Relaxed point defects in Ga8SbAs7 (F-43m)

Each is one defect in a periodic cell, named by the atoms that it adds and removes. Nearby atoms may have rearranged, and its site needn't be the most stable one. Unless it was free, the lattice is the bulk crystal's, which may come from another functional.

One Ga vacancy (As28Ga31Sb4), relaxed in r2SCAN:
63
Lattice="0 11.4547 0 -11.4547 0 0 0 0 11.4547" pbc="T T T"
As -2.883 2.866 0.001
Sb -5.753 5.702 0.002
As -8.589 8.572 0.001
As -2.79 8.665 0.02
Sb -11.05 0.405 0.405
Ga -4.327 1.407 1.407
Ga -7.317 4.137 1.425
Ga -10.047 7.128 1.407
Ga -1.44 4.267 1.455
Ga -4.226 7.229 1.472
Ga -7.187 10.015 1.455
Ga -1.352 10.103 1.503
As -0.013 2.698 2.698
As -8.757 11.442 2.698
As -5.778 2.833 2.833
As -8.622 5.676 2.833
As -2.883 0.001 2.866
As -2.886 5.722 2.864
As -5.733 8.569 2.864
As 0.001 8.572 2.866
Ga -7.317 1.425 4.137
Ga -10.03 4.137 4.137
Ga -1.507 7.201 4.241
Ga -4.253 9.948 4.241
Ga -1.44 1.455 4.267
Ga -4.338 4.276 4.276
Ga -7.179 7.116 4.276
Ga -10 10.015 4.267
Sb -5.753 0.002 5.702
As -8.622 2.833 5.676
As -2.886 2.864 5.722
Sb -11.452 5.702 5.702
As -5.739 5.716 5.716
As -8.591 8.569 5.722
As -2.858 8.597 5.746
As -0.013 11.441 5.692
Ga -10.047 1.407 7.128
Ga -7.179 4.276 7.116
Ga -4.305 7.149 7.149
Ga -4.226 1.472 7.229
Ga -1.507 4.241 7.201
Ga -9.983 7.229 7.229
Ga -7.214 9.948 7.201
Ga -1.41 10.045 7.175
As -8.589 0.001 8.572
As -5.733 2.864 8.569
As 0.001 2.866 8.572
As -8.591 5.722 8.569
As -2.858 5.746 8.597
As -5.709 8.597 8.597
As -2.79 0.02 8.665
As -11.434 8.665 8.665
Ga -4.253 4.241 9.948
Ga -7.214 7.201 9.948
Ga -7.187 1.455 10.015
Ga -10 4.267 10.015
Ga -1.41 7.175 10.045
Ga -4.279 10.045 10.045
Ga -1.352 1.503 10.103
Ga -9.952 10.103 10.103
As -8.757 2.698 11.442
As -0.013 5.692 11.441
As -5.763 11.441 11.441
